Relaxed crystal structures

Ni2FeSbO6 (R-3), relaxed in r2SCAN+U:
{"group": "R-3", "cell": {"a": 5.185, "c": 13.992}, "sites": [["Sb", "3a", 0, 0, 0], ["Ni", "6c", 0, 0, 0.3108], ["Fe", "3b", 0, 0, 0.5], ["O", "18f", 0.3064, -0.0384, 0.0758]]}

LiNi2FeO6 (R-3), relaxed in r2SCAN+U:
{"group": "R-3", "cell": {"a": 4.907, "c": 14.994}, "sites": [["Fe", "3a", 0, 0, 0], ["Ni", "6c", 0, 0, 0.3291], ["Li", "3b", 0, 0, 0.5], ["O", "18f", 0.3484, -0.0124, 0.0664]]}

Li2FeTcO6 (R3), relaxed in r2SCAN+U:
{"group": "R3", "cell": {"a": 5.028, "c": 13.381}, "sites": [["Tc", "3a", 0, 0, 0.013], ["Fe", "3a", 0, 0, 0.52], ["Li", "3a", 0, 0, 0.2919], ["Li", "3a", 0, 0, 0.8077], ["O", "9b", 0.2877, -0.0394, 0.0793], ["O", "9b", -0.2834, 0.0262, -0.0829]]}
